Relaxed structures: Pca21 CoAsS(100) on Cmc21 Ca3Ti2O7(100)

1 cell of CoAsS(100) on 1 of Ca3Ti2O7(100), with [001] along [010]; the film is strained by −2.1% and −2.5% in the plane and +0.9% along its normal. The learned potential PET-MAD placed the film on the substrate, for up to three pairs of terminations. DFT then relaxed up to 6 Å on each side of the interface, with the rest of the substrate held and the rest of the film rigid, and the same atoms of each slab alone.

The interface (16 As, 12 Ca, 16 Co, 28 O, 16 S and 8 Ti atoms), relaxed in r2SCAN+rVV10:
96
Lattice="5.3996 0 0 0 5.4357 0 0 0 53.76" pbc="T T F"
O 3.705 0.065 6.759
O 1.698 2.784 6.759
Ca 1.457 0.459 6.97
Ca 3.951 3.181 6.971
O 5.151 1.801 8.382
O 0.252 4.52 8.383
Ti 4.054 0.261 8.615
Ti 1.35 2.978 8.613
O 2.455 1.294 8.916
O 2.946 4.013 8.917
Ca 1.363 0.009 10.578
O 4.432 0.291 10.562
Ca 4.04 2.73 10.578
O 0.969 3.008 10.563
O 2.491 1.343 12.187
O 2.909 4.061 12.187
Ti 4.052 0.228 12.482
Ti 1.348 2.946 12.482
O 5.189 1.768 12.719
O 0.211 4.486 12.719
Ca 1.393 0.407 14.194
Ca 4.006 3.125 14.194
O 3.713 0.103 14.388
O 1.687 2.821 14.388
O 1.013 0.103 16.421
O 4.387 2.821 16.421
Ca 4.093 0.407 16.615
Ca 1.306 3.125 16.615
O 2.489 1.768 18.089
O 2.911 4.486 18.089
Ti 1.352 0.228 18.327
Ti 4.048 2.946 18.327
O 5.191 1.343 18.622
O 0.209 4.061 18.622
Ca 4.068 0.022 20.23
O 1.74 0.299 20.249
Ca 1.3 2.702 20.262
O 3.624 3.006 20.278
O 5.162 1.367 21.874
O 0.172 4.041 21.853
Ti 4.046 2.965 22.09
Ti 1.353 0.237 22.245
O 2.496 1.783 22.517
O 2.912 4.465 22.473
Ca 4.12 0.449 23.804
O 0.884 0.024 23.967
Ca 1.396 3.186 24.07
O 4.5 2.803 24.297
As 4.126 3.131 26.122
S 2.894 0.368 26.187
Co 4.892 5.138 26.827
Co 2.231 2.289 26.87
S 0.188 1.706 27.257
As 1.569 4.394 27.409
S 2.864 1.699 28.914
As 4.264 4.41 28.917
Co 4.92 2.3 29.506
Co 2.22 5.131 29.601
S 0.175 0.303 30.213
As 1.591 3.009 30.244
S 2.872 0.291 31.677
As 4.294 3.006 31.664
Co 4.928 5.13 32.315
Co 2.224 2.302 32.379
S 0.171 1.707 33.018
As 1.596 4.426 33.031
S 2.87 1.705 34.474
As 4.295 4.427 34.461
Co 4.922 2.303 35.114
Co 2.227 5.13 35.175
S 0.171 0.29 35.815
As 1.594 3.006 35.827
S 2.872 0.291 37.273
As 4.294 3.006 37.261
Co 4.928 5.13 37.911
Co 2.224 2.302 37.975
S 0.171 1.707 38.614
As 1.596 4.426 38.627
S 2.87 1.705 40.07
As 4.295 4.427 40.058
Co 4.922 2.303 40.711
Co 2.227 5.13 40.772
S 0.171 0.29 41.411
As 1.594 3.006 41.423
S 2.879 0.292 42.868
As 4.285 3.016 42.854
Co 4.926 5.136 43.486
Co 2.22 2.286 43.551
S 0.169 1.697 44.178
As 1.583 4.394 44.201
S 2.865 1.702 45.739
As 4.296 4.413 45.703
Co 4.959 2.257 46.16
Co 2.173 5.12 46.232
As 1.526 3.099 46.95
S 0.182 0.327 47.002

The strained slab of Pca21 CoAsS(100) alone (16 As, 16 Co and 16 S atoms), relaxed in r2SCAN+rVV10:
48
Lattice="5.3996 0 0 0 5.4357 0 0 0 34.56" pbc="T T F"
S 2.847 0.387 6.834
As 4.202 3.147 6.814
Co 4.839 5.159 7.595
Co 2.214 2.302 7.655
S 0.107 1.746 8.099
As 1.558 4.463 8.136
S 2.815 1.726 9.632
As 4.241 4.42 9.616
Co 4.879 2.319 10.259
Co 2.177 5.158 10.313
S 0.128 0.311 10.957
As 1.542 3.039 10.979
S 2.831 0.313 12.414
As 4.253 3.029 12.401
Co 2.183 2.324 13.115
Co 4.887 5.152 13.051
S 0.13 1.729 13.754
As 1.555 4.448 13.767
S 2.829 1.728 15.21
As 4.254 4.449 15.198
Co 4.881 2.325 15.851
Co 2.186 5.153 15.912
S 0.13 0.312 16.551
As 1.553 3.028 16.564
S 2.831 0.313 18.01
As 4.253 3.029 17.997
Co 4.887 5.152 18.648
Co 2.183 2.324 18.712
S 0.13 1.729 19.351
As 1.555 4.448 19.364
S 2.829 1.728 20.807
As 4.254 4.449 20.794
Co 4.881 2.325 21.447
Co 2.186 5.153 21.508
S 0.13 0.312 22.147
As 1.553 3.028 22.16
S 2.838 0.314 23.605
As 4.244 3.038 23.591
Co 4.886 5.158 24.223
Co 2.179 2.309 24.288
S 0.128 1.719 24.914
As 1.542 4.416 24.938
As 4.255 4.435 26.439
S 2.824 1.724 26.475
Co 4.918 2.279 26.897
Co 2.132 5.142 26.968
S 0.141 0.349 27.739
As 1.485 3.121 27.686
